Relaxed point defects in CsScTe2 (I4/mcm)

Each is one defect in a periodic cell, named by the atoms that it adds and removes. Nearby atoms may have rearranged, and its site needn't be the most stable one. Unless it was free, the lattice is the bulk crystal's, which may come from another functional.

One Sc vacancy (Cs16Sc15Te32, net moment 1 μB), relaxed in r2SCAN:
63
Lattice="0 0 15.1571 9.3344 -9.3344 -22.7357 9.3344 9.3344 22.7357" pbc="T T T"
Cs 9.376 -9.155 -20.817
Cs 9.314 -9.315 -17.047
Te 10.87 -6.202 -11.554
Sc 9.336 -4.668 -9.853
Cs 4.658 -4.603 -9.467
Te 8.345 -5.659 -7.449
Te 10.327 -3.678 -7.449
Cs 13.822 -4.709 -5.66
Cs 4.85 -4.628 -5.66
Te 10.704 -6.037 -3.7
Te 7.967 -3.3 -3.7
Cs 4.689 -4.69 -1.89
Cs 13.982 -4.646 -1.89
Sc 9.336 -4.668 -1.793
Te 6.163 -1.496 -0.032
Te 15.51 -1.422 0.05
Te 7.805 -6.199 0.052
Te 10.867 -3.138 0.052
Sc 9.336 -4.668 1.786
Sc 4.688 -0.02 1.858
Cs 9.343 0.04 1.886
Sc 13.946 -0.058 1.952
Te 7.802 -3.134 3.603
Te 3.181 -1.457 3.755
Te 15.437 1.433 3.791
Te 6.125 1.486 3.755
Te 12.482 -1.523 3.899
Sc 4.636 0.032 5.647
Cs 9.271 0.009 5.69
Sc 13.993 -0.011 5.728
Te 6.111 -1.444 7.532
Te 3.174 1.493 7.547
Te 15.424 -1.508 7.628
Te 12.496 1.42 7.628
Sc 4.65 0.018 9.436
Cs 9.295 -0.182 9.497
Sc 14.06 0.056 9.53
Te 3.213 -1.488 11.334
Te 6.156 1.455 11.334
Te 12.569 -1.435 11.37
Te 10.801 3.184 11.378
Te 15.524 1.52 11.477
Sc 4.701 -0.034 13.225
Cs 0.066 -0.011 13.268
Cs 9.358 -0.022 13.267
Sc 14.013 0.009 13.307
Cs 4.679 4.601 13.268
Sc 9.336 4.666 13.272
Te 3.226 1.441 15.111
Te 12.582 1.506 15.207
Te 7.854 3.205 15.167
Te 10.818 6.127 15.167
Sc 9.336 4.666 17.063
Te 10.818 3.201 18.957
Te 7.854 6.131 18.957
Sc 9.336 4.666 20.85
Te 7.875 3.184 22.745
Te 10.797 6.148 22.745
Cs 4.71 4.673 24.622
Sc 9.336 4.666 24.642
Cs 13.962 4.659 24.622
Te 7.871 6.148 26.536
Cs 9.328 9.292 32.2
